Relaxed structures from a DFT study of these cases:
- HfCl4 adsorbed on a full inhibitor layer of 1,3-dimethylimidazol-2-ylidene (bound by IMe → C5H7N2* + ½ H2; 3.4 per nm²) on bare Cu(111)
- HfCl4 adsorbed on a full inhibitor layer of 1,3-dimethylimidazol-2-ylidene (bound by IMe → C5H7N2* + ½ H2; 3.4 per nm²), less one molecule per cell, on bare Cu(111)
- the reaction HfCl4 → HfCl3* + Cl* at a full inhibitor layer of 1,3-dimethylimidazol-2-ylidene (bound by IMe → C5H7N2* + ½ H2; 3.4 per nm²), less one molecule per cell, on bare Cu(111)

They can include metastable forms and reference structures, such as a clean host or a free molecule. Learned potentials proposed many of the starting structures, and made any amorphous part.

A slab (C20Cl4Cu108H28HfN8), relaxed in r2SCAN+rVV10 with the first 54 atoms held:
169
Lattice="13.0813 0 0 -6.5407 11.3288 0 0 0 25" pbc="T T F"
Cu 2.907 0 6
Cu 7.267 0 6
Cu 11.628 0 6
Cu 0.727 1.259 6
Cu 5.087 1.259 6
Cu 9.448 1.259 6
Cu -1.454 2.518 6
Cu 2.907 2.518 6
Cu 7.267 2.518 6
Cu 0.727 3.776 6
Cu 5.087 3.776 6
Cu 9.448 3.776 6
Cu -1.454 5.035 6
Cu 2.907 5.035 6
Cu 7.267 5.035 6
Cu -3.634 6.294 6
Cu 0.727 6.294 6
Cu 5.087 6.294 6
Cu -1.454 7.553 6
Cu 2.907 7.553 6
Cu 7.267 7.553 6
Cu -3.634 8.811 6
Cu 0.727 8.811 6
Cu 5.087 8.811 6
Cu -5.814 10.07 6
Cu -1.453 10.07 6
Cu 2.907 10.07 6
Cu 1.454 0 8.056
Cu 5.814 0 8.056
Cu 10.174 0 8.056
Cu -0.727 1.259 8.056
Cu 3.634 1.259 8.056
Cu 7.994 1.259 8.056
Cu 1.454 2.518 8.056
Cu 5.814 2.518 8.056
Cu 10.174 2.518 8.056
Cu -0.727 3.776 8.056
Cu 3.634 3.776 8.056
Cu 7.994 3.776 8.056
Cu -2.907 5.035 8.056
Cu 1.454 5.035 8.056
Cu 5.814 5.035 8.056
Cu -0.727 6.294 8.056
Cu 3.634 6.294 8.056
Cu 7.994 6.294 8.056
Cu -2.907 7.553 8.056
Cu 1.454 7.553 8.056
Cu 5.814 7.553 8.056
Cu -5.087 8.811 8.056
Cu -0.727 8.811 8.056
Cu 3.634 8.811 8.056
Cu -2.907 10.07 8.056
Cu 1.454 10.07 8.056
Cu 5.814 10.07 8.056
Cu -0.005 0.021 10.129
Cu 2.133 1.235 10.115
Cu 6.523 1.226 10.083
Cu 10.88 1.229 10.075
Cu 0.008 2.506 10.114
Cu 4.364 2.516 10.122
Cu 8.699 2.49 10.06
Cu -2.173 3.768 10.076
Cu 2.16 3.76 10.101
Cu 6.505 3.761 10.116
Cu 0 5.033 10.051
Cu 4.381 5.016 10.113
Cu 8.711 5.037 10.116
Cu -2.187 6.26 10.129
Cu 2.189 6.284 10.088
Cu 6.544 6.286 10.054
Cu -4.335 7.516 10.137
Cu -0.014 7.558 10.082
Cu -2.219 8.789 10.107
Cu 2.167 8.772 10.089
Cu 6.518 8.797 10.096
Cu -4.364 10.027 10.095
Cu 4.353 10.041 10.101
Cu -0.006 10.074 10.122
Cu -2.202 11.308 10.076
Cu 2.135 11.307 10.099
Cu 4.359 7.53 10.167
Cu 9.431 3.694 12.043
Cu 5.048 1.189 12.098
Cu 9.43 1.213 12.106
Cu 2.855 2.475 12.089
Cu 7.254 2.495 12.058
Cu 11.576 2.464 12.062
Cu 0.729 3.85 12.139
Cu -1.393 4.966 12.134
Cu 2.933 5.023 12.073
Cu 7.244 5.008 12.104
Cu 0.723 6.342 12.051
Cu 7.275 7.547 12.06
Cu -1.432 7.554 12.104
Cu -1.499 10.036 12.098
Cu 2.851 10.044 12.091
Cu 7.251 10.088 12.067
Cu -3.665 11.319 12.099
Cu 5.046 11.315 12.113
Cu 5.18 6.273 12.152
Cu 2.9 7.549 12.201
Cu 0.713 8.835 12.167
Cu 5.067 8.841 12.237
Cu 7.225 0.022 12.298
Cu 5.003 3.67 12.33
Cu -3.537 6.173 12.273
Cu -3.664 8.782 12.268
Cu 0.667 1.3 12.402
C 6.562 5.822 13.913
C -0.1 4.36 13.962
H 7.474 5.222 14.065
C 6.851 0.638 14.198
H 10.299 3.529 14.249
C 4.831 4.115 14.234
H -1.008 4.922 14.233
C -3.478 6.193 14.234
C -4.013 8.634 14.224
C 0.271 1.888 14.257
H 6.087 1.401 14.366
H 3.258 2.029 14.449
H 0.723 4.961 14.365
H 6.772 6.791 14.358
H -5.717 10.709 14.444
Cl 2.544 6.883 14.497
H -5.052 8.858 14.469
H 7.795 1.035 14.568
Cl 5.343 8.763 14.644
N -0.123 3.112 14.723
N 5.536 5.178 14.701
H -3.388 9.397 14.691
Hf 2.91 9.373 14.723
H 8.63 3.447 14.827
N -3.733 7.358 14.878
N -0.071 10.827 15.014
Cl 10.089 0.354 15.103
C 9.632 3.815 15.067
N 9.622 5.255 15.236
C 0.644 9.681 15.212
N 4.132 3.695 15.328
N 0.333 1.13 15.39
C 3.168 2.625 15.362
H 2.163 3.036 15.422
C -5.666 11.126 15.447
H 4.536 0.234 15.548
H -0.097 6.863 15.564
C -1.296 10.759 15.621
H -4.619 11.154 15.764
H 9.976 3.341 15.985
C 5.278 5.43 16.026
N -0.187 8.91 15.984
C -0.309 3.095 16.089
H 6.827 10.511 16.125
H 3.346 1.998 16.239
C -3.91 7.155 16.229
C -1.366 9.552 16.235
C 4.384 4.493 16.423
C 0.035 7.541 16.41
C -0.025 1.84 16.509
C 9.346 5.832 16.457
H 5.722 6.259 16.548
H -0.617 3.975 16.626
H 1.039 7.433 16.811
H -2.144 9.092 16.816
H -4.174 7.957 16.897
Cl 3.086 8.966 17.128
H -0.699 7.307 17.179
H 3.888 4.34 17.366
H 9.286 5.25 17.361
H -0.064 1.387 17.485

A slab (C20Cu108H28N8), relaxed in r2SCAN+rVV10 with the first 54 atoms held:
164
Lattice="13.0813 0 0 -6.5407 11.3288 0 0 0 25" pbc="T T F"
Cu 2.907 0 6
Cu 7.267 0 6
Cu 11.628 0 6
Cu 0.727 1.259 6
Cu 5.087 1.259 6
Cu 9.448 1.259 6
Cu -1.454 2.518 6
Cu 2.907 2.518 6
Cu 7.267 2.518 6
Cu 0.727 3.776 6
Cu 5.087 3.776 6
Cu 9.448 3.776 6
Cu -1.454 5.035 6
Cu 2.907 5.035 6
Cu 7.267 5.035 6
Cu -3.634 6.294 6
Cu 0.727 6.294 6
Cu 5.087 6.294 6
Cu -1.454 7.553 6
Cu 2.907 7.553 6
Cu 7.267 7.553 6
Cu -3.634 8.811 6
Cu 0.727 8.811 6
Cu 5.087 8.811 6
Cu -5.814 10.07 6
Cu -1.453 10.07 6
Cu 2.907 10.07 6
Cu 1.454 0 8.056
Cu 5.814 0 8.056
Cu 10.174 0 8.056
Cu -0.727 1.259 8.056
Cu 3.634 1.259 8.056
Cu 7.994 1.259 8.056
Cu 1.454 2.518 8.056
Cu 5.814 2.518 8.056
Cu 10.174 2.518 8.056
Cu -0.727 3.776 8.056
Cu 3.634 3.776 8.056
Cu 7.994 3.776 8.056
Cu -2.907 5.035 8.056
Cu 1.454 5.035 8.056
Cu 5.814 5.035 8.056
Cu -0.727 6.294 8.056
Cu 3.634 6.294 8.056
Cu 7.994 6.294 8.056
Cu -2.907 7.553 8.056
Cu 1.454 7.553 8.056
Cu 5.814 7.553 8.056
Cu -5.087 8.811 8.056
Cu -0.727 8.811 8.056
Cu 3.634 8.811 8.056
Cu -2.907 10.07 8.056
Cu 1.454 10.07 8.056
Cu 5.814 10.07 8.056
Cu 0.001 0.009 10.105
Cu 2.141 1.241 10.103
Cu 6.54 1.232 10.085
Cu 10.9 1.245 10.082
Cu 4.354 2.531 10.108
Cu 8.705 2.505 10.07
Cu 2.158 3.769 10.102
Cu 6.495 3.759 10.112
Cu 10.901 3.76 10.081
Cu 0 5.004 10.101
Cu 8.719 5.051 10.118
Cu -2.208 6.273 10.111
Cu 2.176 6.277 10.088
Cu 6.519 6.279 10.095
Cu 4.358 7.515 10.101
Cu 0 7.567 10.113
Cu -2.191 8.798 10.091
Cu 2.15 8.795 10.126
Cu 6.53 8.784 10.069
Cu -4.357 10.032 10.091
Cu 4.346 10.054 10.072
Cu -2.187 11.308 10.067
Cu 2.161 11.316 10.094
Cu 0.015 2.507 10.17
Cu 4.373 5.022 10.168
Cu -4.335 7.537 10.164
Cu 0.022 10.055 10.161
Cu 7.245 10.012 12.049
Cu 5.065 1.218 12.059
Cu 9.457 1.256 12.1
Cu 2.869 2.487 12.069
Cu 7.254 2.529 12.079
Cu 11.59 2.494 12.129
Cu 9.44 3.734 12.088
Cu -1.475 5 12.096
Cu 2.88 5.036 12.112
Cu 7.239 5.002 12.08
Cu 0.72 6.284 12.081
Cu -1.464 7.512 12.071
Cu 2.889 7.531 12.114
Cu 7.256 7.544 12.092
Cu 5.064 8.82 12.085
Cu 2.912 10.045 12.104
Cu -1.458 10.067 12.094
Cu -3.645 11.326 12.07
Cu 5.044 11.304 12.101
Cu 7.29 0.062 12.226
Cu 0.683 1.166 12.322
Cu 0.723 3.776 12.287
Cu 9.421 6.238 12.35
Cu 5.098 6.325 12.269
Cu -3.607 8.85 12.257
Cu 5.036 3.711 12.358
Cu 0.715 8.791 12.364
C 7.566 0.257 14.193
H 3.874 1.438 14.151
C -3.207 8.955 14.218
C 0.597 1.282 14.264
C 0.865 3.774 14.279
C 4.775 3.938 14.287
C 5.33 6.387 14.25
C -3.76 6.512 14.279
C 0.533 9.137 14.281
H 7.208 9.855 14.281
H -2.153 9.153 14.447
H 8.611 0.461 14.458
H 6.967 1.076 14.603
H 9.559 3.749 14.557
H 1.789 4.237 14.645
H 0.886 6.45 14.606
H 6.357 6.623 14.557
H 7.822 4.079 14.671
H 0.026 4.369 14.652
H -0.875 6.626 14.67
H 4.684 7.174 14.652
H -3.778 9.764 14.684
N 0.744 2.464 14.917
N 4.947 5.137 14.91
N -3.572 7.711 14.897
H 5.571 10.186 14.859
N 0.631 10.358 14.876
C 6.632 10.295 15.101
C 4.126 1.673 15.191
C 8.786 4.231 15.165
C 0.059 6.864 15.188
N 0.439 0.363 15.268
N 4.42 3.087 15.303
N 9.074 5.644 15.308
N 0.238 8.292 15.314
H 4.985 1.066 15.485
H 3.271 1.431 15.824
H 6.864 9.759 16.022
H 8.768 3.777 16.155
H 0.052 6.421 16.184
C 0.392 10.274 16.229
C 0.679 2.292 16.281
C 4.708 5.037 16.261
C -3.704 7.593 16.262
C 0.483 0.969 16.505
C 4.373 3.748 16.511
C 9.098 6.292 16.523
C 0.139 8.971 16.507
H 4.794 5.889 16.914
H -3.58 8.439 16.918
H 0.443 11.137 16.87
H 0.78 3.12 16.961
H 0.364 0.411 17.418
H 4.094 3.247 17.423
H -0.093 8.472 17.432
H 8.915 5.776 17.45

A slab (C20Cl4Cu108H28HfN8), relaxed in r2SCAN+rVV10 with the first 54 atoms held:
169
Lattice="13.0813 0 0 -6.5407 11.3288 0 0 0 25" pbc="T T F"
Cu 2.907 0 6
Cu 7.267 0 6
Cu 11.628 0 6
Cu 0.727 1.259 6
Cu 5.087 1.259 6
Cu 9.448 1.259 6
Cu -1.454 2.518 6
Cu 2.907 2.518 6
Cu 7.267 2.518 6
Cu 0.727 3.776 6
Cu 5.087 3.776 6
Cu 9.448 3.776 6
Cu -1.454 5.035 6
Cu 2.907 5.035 6
Cu 7.267 5.035 6
Cu -3.634 6.294 6
Cu 0.727 6.294 6
Cu 5.087 6.294 6
Cu -1.454 7.553 6
Cu 2.907 7.553 6
Cu 7.267 7.553 6
Cu -3.634 8.811 6
Cu 0.727 8.811 6
Cu 5.087 8.811 6
Cu -5.814 10.07 6
Cu -1.453 10.07 6
Cu 2.907 10.07 6
Cu 1.454 0 8.056
Cu 5.814 0 8.056
Cu 10.174 0 8.056
Cu -0.727 1.259 8.056
Cu 3.634 1.259 8.056
Cu 7.994 1.259 8.056
Cu 1.454 2.518 8.056
Cu 5.814 2.518 8.056
Cu 10.174 2.518 8.056
Cu -0.727 3.776 8.056
Cu 3.634 3.776 8.056
Cu 7.994 3.776 8.056
Cu -2.907 5.035 8.056
Cu 1.454 5.035 8.056
Cu 5.814 5.035 8.056
Cu -0.727 6.294 8.056
Cu 3.634 6.294 8.056
Cu 7.994 6.294 8.056
Cu -2.907 7.553 8.056
Cu 1.454 7.553 8.056
Cu 5.814 7.553 8.056
Cu -5.087 8.811 8.056
Cu -0.727 8.811 8.056
Cu 3.634 8.811 8.056
Cu -2.907 10.07 8.056
Cu 1.454 10.07 8.056
Cu 5.814 10.07 8.056
Cu 0.001 5.043 10.049
Cu 2.145 1.239 10.104
Cu 6.527 1.245 10.062
Cu 10.898 1.229 10.096
Cu 0.009 2.51 10.131
Cu 4.359 2.518 10.095
Cu 8.708 2.483 10.083
Cu 2.163 3.773 10.104
Cu 6.516 3.777 10.13
Cu 10.904 3.755 10.08
Cu 4.376 5.008 10.141
Cu 8.695 5.05 10.129
Cu -2.199 6.266 10.101
Cu 2.189 6.288 10.07
Cu 6.534 6.283 10.091
Cu 4.363 7.533 10.07
Cu -0.003 7.574 10.104
Cu -2.203 8.802 10.101
Cu 2.139 8.804 10.146
Cu 6.527 8.801 10.08
Cu -4.372 10.025 10.102
Cu 0.003 10.061 10.146
Cu 4.35 10.061 10.11
Cu -2.189 11.297 10.083
Cu 2.171 11.301 10.129
Cu -0.008 0.023 10.165
Cu -4.337 7.523 10.151
Cu 9.424 3.735 12.044
Cu 5.042 1.199 12.062
Cu 9.433 1.245 12.132
Cu 2.865 2.503 12.075
Cu 7.251 2.52 12.076
Cu 11.611 2.487 12.093
Cu 0.719 3.87 12.142
Cu -1.421 4.996 12.085
Cu 2.912 5.056 12.128
Cu 0.757 6.351 12.056
Cu -1.449 7.525 12.063
Cu 2.91 7.542 12.139
Cu 7.263 7.574 12.075
Cu -1.483 10.035 12.14
Cu 7.243 10.057 12.101
Cu -3.652 11.307 12.079
Cu 7.249 0.069 12.158
Cu 7.233 5.046 12.196
Cu 5.066 6.312 12.167
Cu 5.08 8.777 12.172
Cu 2.904 9.987 12.187
Cu 5.08 11.258 12.199
Cu 5 3.664 12.291
Cu -3.564 6.196 12.294
Cu -3.64 8.791 12.26
Cu 0.738 1.294 12.359
Cu 0.688 8.835 12.445
C 0.182 4.313 14.019
C 7.117 0.451 14.102
Cl 10.655 0.964 14.114
C 6.642 5.479 14.053
H 5.852 6.258 14.083
C 5.222 3.506 14.224
H 10.371 3.629 14.183
C -3.344 6.236 14.242
C -3.695 8.704 14.243
C -0.021 9.37 14.226
C 0.567 1.855 14.25
H -0.787 4.756 14.278
H -0.546 6.79 14.27
H 6.581 1.341 14.436
H 0.946 4.994 14.403
H 8.143 0.525 14.476
Hf 3.974 7.983 14.544
H -4.711 8.986 14.513
H 2.925 2.066 14.601
H 7.44 5.925 14.642
H 4.191 0.832 14.684
H -3.004 9.42 14.701
H 6.863 10.446 14.655
N 0.29 3.078 14.772
N 6.095 4.37 14.795
N -0.027 10.627 14.753
H -4.525 10.944 14.848
H 8.781 3.473 14.946
N -3.487 7.417 14.891
C 9.791 3.873 15.074
C 3.778 1.715 15.182
N 9.765 5.308 15.246
N 0.628 1.054 15.345
N 4.76 2.768 15.273
C -0.328 7.147 15.278
N -0.421 8.584 15.27
C -5.521 11.005 15.283
Cl 3.222 5.943 15.497
H 0.682 6.84 15.555
Cl 2.745 9.537 15.776
H 10.268 3.405 15.934
Cl 5.949 8.195 15.858
H -1.052 6.735 15.98
C 0.168 3.03 16.142
C -0.417 10.618 16.07
H 3.449 1.452 16.187
C 6.18 4.19 16.154
C -3.581 7.237 16.251
H -5.523 10.577 16.284
C -0.663 9.326 16.399
C 0.38 1.742 16.506
C 5.344 3.165 16.456
C 9.611 5.905 16.479
H 6.094 0.192 16.654
H -0.042 3.912 16.722
H 6.784 4.829 16.776
H -3.727 8.064 16.924
H -0.961 8.871 17.327
H 5.093 2.708 17.398
H 9.601 5.334 17.392
H 0.372 1.259 17.468

A slab (C20Cl4Cu108H28HfN8), relaxed in r2SCAN+rVV10 with the first 54 atoms held:
169
Lattice="13.0813 0 0 -6.5407 11.3288 0 0 0 25" pbc="T T F"
Cu 2.907 0 6
Cu 7.267 0 6
Cu 11.628 0 6
Cu 0.727 1.259 6
Cu 5.087 1.259 6
Cu 9.448 1.259 6
Cu -1.454 2.518 6
Cu 2.907 2.518 6
Cu 7.267 2.518 6
Cu 0.727 3.776 6
Cu 5.087 3.776 6
Cu 9.448 3.776 6
Cu -1.454 5.035 6
Cu 2.907 5.035 6
Cu 7.267 5.035 6
Cu -3.634 6.294 6
Cu 0.727 6.294 6
Cu 5.087 6.294 6
Cu -1.454 7.553 6
Cu 2.907 7.553 6
Cu 7.267 7.553 6
Cu -3.634 8.811 6
Cu 0.727 8.811 6
Cu 5.087 8.811 6
Cu -5.814 10.07 6
Cu -1.453 10.07 6
Cu 2.907 10.07 6
Cu 1.454 0 8.056
Cu 5.814 0 8.056
Cu 10.174 0 8.056
Cu -0.727 1.259 8.056
Cu 3.634 1.259 8.056
Cu 7.994 1.259 8.056
Cu 1.454 2.518 8.056
Cu 5.814 2.518 8.056
Cu 10.174 2.518 8.056
Cu -0.727 3.776 8.056
Cu 3.634 3.776 8.056
Cu 7.994 3.776 8.056
Cu -2.907 5.035 8.056
Cu 1.454 5.035 8.056
Cu 5.814 5.035 8.056
Cu -0.727 6.294 8.056
Cu 3.634 6.294 8.056
Cu 7.994 6.294 8.056
Cu -2.907 7.553 8.056
Cu 1.454 7.553 8.056
Cu 5.814 7.553 8.056
Cu -5.087 8.811 8.056
Cu -0.727 8.811 8.056
Cu 3.634 8.811 8.056
Cu -2.907 10.07 8.056
Cu 1.454 10.07 8.056
Cu 5.814 10.07 8.056
Cu 4.35 7.527 10.042
Cu 13.069 0.008 10.133
Cu 2.131 1.24 10.089
Cu 6.533 1.238 10.063
Cu 10.896 1.231 10.099
Cu 4.357 2.516 10.088
Cu 8.713 2.49 10.076
Cu 10.893 3.74 10.093
Cu 2.152 3.768 10.099
Cu 6.518 3.776 10.099
Cu 0.005 5.009 10.074
Cu 4.364 4.98 10.118
Cu 8.722 5.066 10.123
Cu -2.202 6.275 10.094
Cu 2.19 6.275 10.08
Cu 6.546 6.26 10.113
Cu 0.002 7.555 10.106
Cu -2.191 8.786 10.08
Cu 2.15 8.779 10.135
Cu 6.528 8.773 10.072
Cu -4.383 10.037 10.073
Cu 0.001 10.043 10.145
Cu 4.35 10.048 10.096
Cu -2.19 11.301 10.071
Cu 2.165 11.3 10.117
Cu -0.005 2.495 10.177
Cu -4.348 7.533 10.191
Cu 2.87 2.493 12.046
Cu 7.243 2.507 12.035
Cu 2.872 0.01 12.053
Cu 5.043 1.225 12.063
Cu 9.416 1.216 12.125
Cu 9.434 3.784 12.067
Cu -1.446 5.001 12.057
Cu 2.918 5.038 12.138
Cu 0.752 6.29 12.058
Cu 5.078 6.254 12.098
Cu -1.419 7.514 12.078
Cu 5.069 8.752 12.126
Cu -1.501 10.041 12.114
Cu 2.909 9.996 12.129
Cu 7.217 10.011 12.068
Cu 5.058 11.259 12.146
Cu 7.227 0.037 12.169
Cu 11.587 2.497 12.165
Cu 0.731 3.797 12.214
Cu 7.291 5.022 12.196
Cu 2.939 7.502 12.164
Cu 7.225 7.529 12.165
Cu -3.646 8.875 12.179
Cu 0.714 1.188 12.349
Cu 5.042 3.717 12.312
Cu 0.719 8.794 12.336
Cu -3.534 6.34 12.409
C 7.776 4.307 14.012
C -3.017 9.31 14.041
C 7.071 0.337 14.125
H 8.616 3.615 14.14
Cl 10.524 1.424 14.157
C 5.5 3.294 14.172
C 0.701 3.921 14.184
C 0.532 9.164 14.249
H -2.054 9.811 14.227
C 0.606 1.423 14.3
H 2.968 2.61 14.322
C -2.996 6.802 14.293
H 7.129 10.116 14.286
H 6.168 0.875 14.419
H -2.42 4.223 14.412
H 7.927 0.902 14.503
H -0.122 4.556 14.502
H 8.036 5.229 14.531
H 1.237 6.557 14.508
Hf 4.631 7.334 14.459
H -3.769 9.955 14.496
H 1.621 4.381 14.554
N 6.665 3.703 14.735
H 3.616 1.047 14.839
H -0.515 6.543 14.767
N -2.977 8.067 14.809
N 0.498 10.391 14.829
N 0.54 2.652 14.874
C 3.528 2.104 15.107
N 4.822 2.725 15.207
C 0.437 6.871 15.181
N 0.453 8.305 15.303
C 6.964 10.458 15.311
N 0.494 0.568 15.356
C -2.543 4.59 15.431
N -2.813 6.011 15.401
Cl 6.756 7.266 15.5
Cl 3.638 9.185 15.519
H 5.977 10.128 15.627
Cl 3.596 5.64 15.756
H 9.731 4.04 15.91
H -1.62 4.412 15.982
H -5.362 10.019 15.963
H 2.998 2.211 16.053
C 6.698 3.426 16.081
C 0.373 2.565 16.236
H 0.605 6.424 16.159
C -2.833 8.057 16.174
C 0.412 10.297 16.198
C 5.533 2.804 16.38
C 0.333 1.247 16.541
C 0.385 8.975 16.498
C -2.731 6.763 16.551
H 7.526 3.714 16.704
H -2.787 8.969 16.744
H 0.407 11.173 16.823
H 0.333 3.439 16.862
H 5.137 2.442 17.313
H 0.349 8.457 17.441
H 0.195 0.733 17.477
H -2.598 6.31 17.518

A slab (C20Cu108H28N8), relaxed in r2SCAN+rVV10 with the first 54 atoms held:
164
Lattice="13.0813 0 0 -6.5407 11.3288 0 0 0 25" pbc="T T F"
Cu 2.907 0 6
Cu 7.267 0 6
Cu 11.628 0 6
Cu 0.727 1.259 6
Cu 5.087 1.259 6
Cu 9.448 1.259 6
Cu -1.454 2.518 6
Cu 2.907 2.518 6
Cu 7.267 2.518 6
Cu 0.727 3.776 6
Cu 5.087 3.776 6
Cu 9.448 3.776 6
Cu -1.454 5.035 6
Cu 2.907 5.035 6
Cu 7.267 5.035 6
Cu -3.634 6.294 6
Cu 0.727 6.294 6
Cu 5.087 6.294 6
Cu -1.454 7.553 6
Cu 2.907 7.553 6
Cu 7.267 7.553 6
Cu -3.634 8.811 6
Cu 0.727 8.811 6
Cu 5.087 8.811 6
Cu -5.814 10.07 6
Cu -1.453 10.07 6
Cu 2.907 10.07 6
Cu 1.454 0 8.056
Cu 5.814 0 8.056
Cu 10.174 0 8.056
Cu -0.727 1.259 8.056
Cu 3.634 1.259 8.056
Cu 7.994 1.259 8.056
Cu 1.454 2.518 8.056
Cu 5.814 2.518 8.056
Cu 10.174 2.518 8.056
Cu -0.727 3.776 8.056
Cu 3.634 3.776 8.056
Cu 7.994 3.776 8.056
Cu -2.907 5.035 8.056
Cu 1.454 5.035 8.056
Cu 5.814 5.035 8.056
Cu -0.727 6.294 8.056
Cu 3.634 6.294 8.056
Cu 7.994 6.294 8.056
Cu -2.907 7.553 8.056
Cu 1.454 7.553 8.056
Cu 5.814 7.553 8.056
Cu -5.087 8.811 8.056
Cu -0.727 8.811 8.056
Cu 3.634 8.811 8.056
Cu -2.907 10.07 8.056
Cu 1.454 10.07 8.056
Cu 5.814 10.07 8.056
Cu -0.003 0.007 10.106
Cu 2.137 1.236 10.096
Cu 6.538 1.244 10.083
Cu 10.895 1.246 10.081
Cu 4.355 2.521 10.096
Cu 8.7 2.508 10.076
Cu 2.153 3.768 10.106
Cu 6.514 3.786 10.145
Cu 10.894 3.763 10.076
Cu 0.005 5.005 10.096
Cu 4.367 4.997 10.138
Cu -2.2 6.27 10.096
Cu 2.177 6.28 10.082
Cu 6.536 6.276 10.086
Cu 4.358 7.519 10.093
Cu 0.006 7.567 10.112
Cu -2.187 8.794 10.091
Cu 2.151 8.795 10.131
Cu 6.528 8.787 10.063
Cu -4.361 10.028 10.09
Cu 4.344 10.057 10.073
Cu -2.187 11.303 10.067
Cu 2.158 11.313 10.099
Cu 0.014 2.505 10.166
Cu 8.696 5.059 10.175
Cu -4.324 7.535 10.164
Cu 0.018 10.06 10.162
Cu 5.053 1.205 12.054
Cu 9.451 1.252 12.104
Cu 2.84 2.473 12.061
Cu 7.259 2.541 12.087
Cu 11.585 2.487 12.114
Cu 9.432 3.736 12.089
Cu -1.45 4.989 12.078
Cu 2.894 5.036 12.112
Cu 0.739 6.286 12.076
Cu -1.429 7.517 12.066
Cu 2.918 7.522 12.132
Cu 7.269 7.574 12.07
Cu 5.063 8.796 12.093
Cu 2.915 10.043 12.113
Cu 7.238 10.018 12.051
Cu -1.466 10.057 12.102
Cu -3.657 11.322 12.064
Cu 5.036 11.298 12.099
Cu 7.276 0.07 12.219
Cu 5.08 6.288 12.152
Cu 0.671 1.162 12.329
Cu 4.989 3.664 12.305
Cu 0.717 3.777 12.292
Cu 7.217 5.083 12.255
Cu -3.579 6.259 12.337
Cu -3.61 8.849 12.261
Cu 0.736 8.799 12.361
C 6.546 5.625 14.115
C 7.49 0.311 14.187
C 5.209 3.552 14.239
H 5.808 6.44 14.227
C -3.099 9.017 14.198
C 0.461 1.283 14.266
C 0.776 3.77 14.287
C -3.237 6.51 14.251
C 0.601 9.162 14.279
H 7.157 9.873 14.31
H 3.225 1.734 14.384
H -2.118 9.465 14.404
H 8.516 0.588 14.46
H 6.835 1.086 14.596
H 10.678 3.76 14.616
H 8.919 3.902 14.552
H 7.438 5.964 14.646
H -0.534 6.574 14.595
H 1.746 4.135 14.65
H 0.008 4.444 14.674
H 1.23 6.493 14.705
H -3.835 9.655 14.7
N 6.008 4.475 14.832
H 5.477 10.124 14.795
H 4.555 0.679 14.879
N 0.531 2.474 14.917
N -3.116 7.716 14.873
N 0.643 10.388 14.873
C 9.806 4.164 15.139
C 6.516 10.288 15.095
C 3.977 1.566 15.158
C 0.329 6.865 15.199
N 0.245 0.371 15.265
N 4.83 2.732 15.267
N -3.177 5.604 15.277
N 0.398 8.302 15.32
H 6.721 9.772 16.033
H 3.477 1.399 16.114
H 9.73 3.721 16.133
C 6.151 4.231 16.176
H 0.245 6.432 16.195
C -2.994 7.567 16.236
C 0.457 10.29 16.234
C 0.349 2.314 16.272
C 0.164 0.99 16.494
C 5.417 3.123 16.451
C -3.035 6.236 16.494
C 0.301 8.973 16.518
H 6.744 4.867 16.811
H 0.366 3.152 16.948
H -2.882 8.414 16.889
H 0.47 11.159 16.869
H -0.02 0.437 17.4
H 5.262 2.584 17.371
H -2.977 5.69 17.421
H 0.133 8.459 17.449
